Relaxed surfaces of Nb5BGe3 (Pnma)

Miller indices refer to the conventional cell with roughly a = 6.5 Å, b = 12.6 Å, c = 6.7 Å. A slab's termination, or an adsorbate's site, needn't be the most stable one. Unless it was free, the lattice is the bulk crystal's, which may come from another functional.

A (010) slab (4 B, 12 Ge and 20 Nb atoms), relaxed in r2SCAN:
36
Lattice="6.5708 0 0 0 6.6501 0 0 0 26.8119" pbc="T T F"
Ge 5.395 3.35 7.421
Ge 2.11 6.625 7.421
Nb 4.136 1.308 8.54
Nb 0.851 2.017 8.54
Nb 3.219 4.371 8.51
Nb 6.504 5.604 8.51
B 6.099 0.826 10.13
B 2.813 2.499 10.13
Nb 1.977 0.054 10.22
Nb 5.262 3.271 10.22
Ge 1.238 4.123 10.153
Ge 4.524 5.852 10.153
Nb 4.158 1.26 11.701
Nb 0.873 2.065 11.701
Nb 3.114 4.392 12.016
Nb 6.399 5.584 12.016
Ge 2.03 0.163 12.983
Ge 5.315 3.162 12.983
Ge 1.256 3.488 13.829
Ge 4.541 6.487 13.829
Nb 0.172 1.067 14.796
Nb 3.457 2.259 14.796
Nb 5.698 4.585 15.111
Nb 2.413 5.39 15.111
Nb 1.308 3.379 16.592
Nb 4.594 6.596 16.592
Ge 2.047 0.798 16.659
Ge 5.333 2.527 16.659
B 3.758 4.151 16.682
B 0.472 5.824 16.682
Nb 0.067 1.046 18.302
Nb 3.352 2.279 18.302
Nb 5.72 4.633 18.272
Nb 2.434 5.342 18.272
Ge 4.461 0.025 19.391
Ge 1.176 3.3 19.391

A (031) slab (12 B, 36 Ge and 60 Nb atoms), relaxed in r2SCAN:
108
Lattice="6.5708 0 0 0 23.7767 0 0 0 25.0528" pbc="T T F"
Ge 5.445 3.908 7.432
Ge 4.411 15.796 7.432
Nb 4.097 1.644 7.494
Ge 5.107 10.874 7.451
Nb 5.76 13.532 7.494
Ge 4.749 22.762 7.451
Nb 0.969 2.279 7.877
Nb 2.317 14.167 7.877
Nb 1.212 11.675 8.072
Nb 2.074 23.563 8.072
Ge 4.529 6.778 8.187
Ge 5.327 18.666 8.187
B 6.109 0.441 8.448
B 3.748 12.329 8.448
Nb 6.323 8.661 8.768
Nb 3.533 20.55 8.768
Nb 3.268 4.343 8.979
Ge 2.037 6.964 9.039
Nb 0.017 16.232 8.979
Ge 1.248 18.852 9.039
Nb 3.451 9.528 9.203
Nb 6.405 21.416 9.203
B 2.85 1.784 9.437
B 0.435 13.673 9.437
Nb 6.475 5.393 9.584
Nb 3.381 17.281 9.584
Nb 5.303 2.431 9.822
Nb 4.554 14.319 9.822
Nb 5.656 11.756 9.976
Nb 4.2 23.645 9.976
Ge 1.276 3.218 10.283
Ge 2.009 15.106 10.283
Nb 0.924 0.595 10.43
Ge 1.233 10.209 10.408
Nb 2.362 12.484 10.43
Ge 2.052 22.097 10.408
Nb 4.186 7.132 10.925
Nb 5.67 19.021 10.925
Ge 5.339 9.418 11.107
Ge 4.517 21.307 11.107
Ge 4.57 4.552 11.229
Ge 5.286 16.44 11.229
Nb 0.954 7.84 11.398
Nb 2.331 19.729 11.398
Nb 2.021 5.359 11.64
Nb 1.265 17.248 11.64
Nb 3.163 2.324 11.973
Nb 0.123 14.212 11.973
Ge 5.333 0.79 12.064
B 6.145 5.974 12.081
Ge 4.524 12.678 12.064
B 3.711 17.862 12.081
Nb 3.147 10.021 12.412
Nb 0.138 21.91 12.412
Nb 6.432 3.324 12.641
Nb 3.424 15.213 12.641
Ge 1.238 0.668 12.989
B 2.859 7.372 12.972
Ge 2.047 12.556 12.989
B 0.426 19.26 12.972
Nb 6.448 11.022 13.079
Nb 3.408 22.911 13.079
Nb 5.306 7.987 13.413
Nb 4.55 19.875 13.413
Nb 4.239 5.506 13.655
Nb 5.617 17.394 13.655
Ge 1.285 8.794 13.824
Ge 2.001 20.683 13.824
Ge 2.054 3.928 13.946
Ge 1.232 15.816 13.946
Nb 0.9 6.214 14.128
Nb 2.385 18.102 14.128
Nb 5.647 0.862 14.623
Ge 4.519 3.137 14.645
Nb 4.209 12.75 14.623
Ge 5.338 15.026 14.645
Ge 4.562 10.128 14.77
Ge 5.295 22.017 14.77
Nb 2.37 1.589 15.076
Nb 0.915 13.478 15.076
Nb 2.017 10.915 15.231
Nb 1.268 22.803 15.231
Nb 3.189 7.953 15.469
Nb 0.096 19.841 15.469
B 6.136 11.562 15.616
B 3.721 23.45 15.616
Nb 0.166 3.818 15.85
Nb 3.12 15.707 15.85
Ge 5.323 6.382 16.013
Ge 4.534 18.27 16.013
Nb 6.554 9.002 16.073
Nb 3.303 20.891 16.073
Nb 3.038 4.684 16.285
Nb 0.248 16.573 16.285
B 0.462 1.017 16.605
B 2.823 12.905 16.605
Ge 1.244 6.568 16.865
Ge 2.042 18.456 16.865
Nb 4.497 1.671 16.98
Nb 5.359 13.56 16.98
Nb 4.254 11.067 17.175
Nb 5.602 22.956 17.175
Ge 1.821 2.472 17.602
Ge 2.16 9.438 17.621
Nb 0.811 11.702 17.559
Ge 1.464 14.36 17.602
Ge 1.125 21.326 17.621
Nb 2.474 23.59 17.559

A (101) slab (12 B, 36 Ge and 60 Nb atoms), relaxed in r2SCAN:
108
Lattice="9.3487 0 0 0 12.9354 0 0 0 28.3316" pbc="T T F"
Ge 0.738 3.234 7.458
Ge 1.474 6.993 7.789
Nb 8.444 8.121 7.765
Nb 8.444 11.282 7.765
Ge 1.474 12.41 7.789
Ge 6.187 6.788 8.005
Nb 1.309 9.702 8.047
Ge 6.187 12.615 8.005
Nb 6.078 9.702 8.118
Ge 6.557 3.234 8.412
Nb 8.662 1.355 8.699
Nb 2.544 1.749 8.661
Nb 2.544 4.719 8.661
Nb 8.662 5.113 8.699
B 4.404 3.234 8.863
Nb 3.935 7.88 9.012
Nb 3.935 11.523 9.012
B 8.48 9.702 9.389
B 0.877 3.234 9.703
Nb 5.545 1.402 10.129
Nb 5.545 5.066 10.129
Nb 6.78 8.156 10.31
Ge 2.572 9.702 10.326
Nb 6.78 11.247 10.31
Nb 0.648 7.771 10.37
B 4.925 9.702 10.402
Nb 0.648 11.632 10.37
Ge 3.105 0.424 10.775
Ge 3.105 6.044 10.775
Nb 3.175 3.234 10.919
Nb 7.941 3.234 10.881
Ge 8.009 0.446 11.065
Ge 8.009 6.022 11.065
Nb 0.824 1.699 11.579
Nb 0.824 4.769 11.579
Ge 8.528 9.702 11.582
Ge 5.523 3.234 12.12
Nb 3.873 8.165 12.087
Nb 3.873 11.238 12.087
Ge 6.033 6.91 12.596
Ge 6.033 12.493 12.596
Nb 6.072 9.702 12.7
Ge 1.618 6.895 12.834
Nb 1.512 9.702 12.813
Ge 1.618 12.508 12.834
Nb 4.043 1.315 13.279
Nb 7.285 1.695 13.331
Ge 2.082 3.234 13.344
B 9.139 3.234 13.261
Nb 7.285 4.772 13.331
Nb 4.043 5.153 13.279
Nb 8.543 7.804 13.528
Nb 8.543 11.599 13.528
B 3.842 9.702 13.951
B 5.619 3.234 14.381
Nb 0.918 1.336 14.803
Nb 0.918 5.131 14.803
Nb 2.176 8.163 15
Ge 7.379 9.702 14.988
Nb 2.176 11.24 15
Nb 5.418 7.782 15.052
B 0.322 9.702 15.07
Nb 5.418 11.621 15.052
Ge 7.843 0.428 15.497
Nb 7.949 3.234 15.519
Ge 7.843 6.04 15.497
Nb 3.389 3.234 15.632
Ge 3.427 0.443 15.736
Ge 3.427 6.025 15.736
Nb 5.588 1.697 16.245
Nb 5.588 4.77 16.245
Ge 3.938 9.702 16.211
Ge 0.933 3.234 16.749
Nb 8.637 8.166 16.752
Nb 8.637 11.237 16.752
Ge 1.452 6.913 17.266
Ge 1.452 12.49 17.266
Nb 6.285 9.702 17.413
Nb 1.519 9.702 17.451
Ge 6.356 6.892 17.557
Ge 6.356 12.511 17.557
B 4.535 3.234 17.93
Nb 8.813 1.303 17.961
Nb 2.681 1.689 18.022
Ge 6.889 3.234 18.006
Nb 2.681 4.779 18.022
Nb 8.813 5.164 17.961
Nb 3.916 7.87 18.202
Nb 3.916 11.533 18.202
B 8.584 9.702 18.628
B 0.981 3.234 18.943
Nb 5.526 1.413 19.32
Nb 5.526 5.055 19.32
B 5.056 9.702 19.469
Nb 0.798 7.822 19.632
Nb 0.798 11.581 19.632
Nb 6.917 8.217 19.67
Nb 6.917 11.186 19.67
Ge 2.904 9.702 19.92
Nb 3.383 3.234 20.214
Ge 3.274 0.32 20.327
Nb 8.152 3.234 20.284
Ge 3.274 6.147 20.327
Ge 7.986 0.525 20.543
Ge 7.986 5.942 20.543
Nb 1.017 1.654 20.566
Nb 1.017 4.814 20.566
Ge 8.723 9.702 20.874

A (021) slab (12 B, 36 Ge and 60 Nb atoms), relaxed in r2SCAN:
108
Lattice="6.5708 0 0 0 18.5531 0 0 0 27.5767" pbc="T T F"
Ge 4.596 13.666 7.314
Ge 5.161 17.735 7.289
Ge 1.776 4.788 7.66
Nb 3.885 6.638 7.74
B 2.994 8.734 7.708
Nb 5.762 1.763 7.813
Nb 3.318 11.291 7.794
Ge 4.447 4.019 8.01
Nb 5.249 9.076 8.108
Ge 1.198 9.827 8.065
Nb 1.251 18.363 8.07
Ge 2.067 13.747 8.156
Nb 6.373 15.415 8.215
Nb 2.31 2.3 8.322
Nb 1.207 7.239 8.272
B 3.771 0.358 8.533
Nb 6.493 12.129 8.473
Nb 3.458 16.184 8.8
Nb 0.098 4.312 9.738
Ge 5.404 6.993 9.744
B 0.45 1.642 9.766
Ge 4.639 10.864 9.868
Nb 4.184 13.481 10.048
Nb 5.673 18.19 9.951
Nb 4.57 2.188 10.199
Nb 3.152 8.576 10.199
Ge 1.244 16.587 10.168
Nb 2.035 11.532 10.328
Nb 3.429 5.226 10.395
Nb 2.38 0.279 10.522
Nb 0.965 14.074 10.645
Ge 5.343 15.691 10.639
Ge 1.232 6.702 10.761
Ge 2.041 2.893 10.867
Nb 6.517 9.341 10.887
B 6.143 12.118 10.921
Ge 5.254 4.004 12.001
Nb 3.148 15.996 12.043
B 2.869 13.316 12.069
Ge 4.545 0.162 12.167
Nb 5.612 6.592 12.338
Nb 4.196 11.35 12.346
Nb 0.142 1.705 12.379
Ge 2.051 9.71 12.484
Nb 5.314 13.843 12.617
Nb 1.256 4.673 12.665
Ge 4.526 8.831 12.818
Nb 6.47 16.863 12.838
Nb 0.946 11.947 12.88
Nb 2.355 7.198 12.991
Ge 2.086 18.399 13.039
Nb 3.395 2.509 13.228
B 3.702 5.209 13.202
Ge 1.293 14.524 13.235
Nb 0.11 9.151 14.349
Ge 4.578 15.689 14.342
B 0.416 6.452 14.375
Ge 5.372 11.815 14.537
Nb 5.641 4.463 14.586
Nb 3.184 13.35 14.739
Nb 4.231 18.266 14.696
Ge 1.24 2.829 14.759
Nb 4.541 6.987 14.912
Nb 2.028 16.37 14.96
Ge 5.337 1.951 15.092
Nb 0.911 0.311 15.231
Nb 2.327 5.069 15.239
Nb 3.427 9.955 15.198
Ge 1.26 11.498 15.409
Nb 6.434 14.218 15.534
B 6.154 16.897 15.508
Ge 1.969 7.656 15.576
Nb 3.231 2.319 16.689
Ge 5.326 8.767 16.71
B 2.857 18.096 16.655
Ge 4.518 4.958 16.815
Ge 2.058 14.522 16.938
Nb 4.25 16.14 16.931
Nb 5.665 11.381 17.055
Nb 5.32 0.129 17.249
Nb 0.144 6.434 17.182
Nb 6.437 3.084 17.377
Nb 1.285 9.472 17.378
Ge 4.529 13.626 17.409
Nb 0.899 16.732 17.528
Nb 2.388 12.023 17.626
Ge 1.353 0.796 17.709
Ge 2.119 4.667 17.833
Nb 3.383 7.348 17.839
B 3.735 10.018 17.81
Nb 0.173 14.029 18.776
B 0.485 11.302 19.044
Nb 3.208 18.084 19.103
Nb 4.493 4.421 19.305
Nb 5.596 9.36 19.255
Nb 3.087 14.798 19.362
Ge 5.352 16.466 19.42
Ge 4.483 1.833 19.512
Nb 1.964 2.584 19.468
Nb 4.536 11.85 19.507
Ge 1.162 7.641 19.566
Nb 0.032 0.369 19.783
Nb 0.6 5.023 19.837
Nb 2.477 9.898 19.763
B 6.28 2.926 19.868
Ge 5.062 6.872 19.917
Ge 1.876 12.478 20.288
Ge 1.311 16.547 20.262
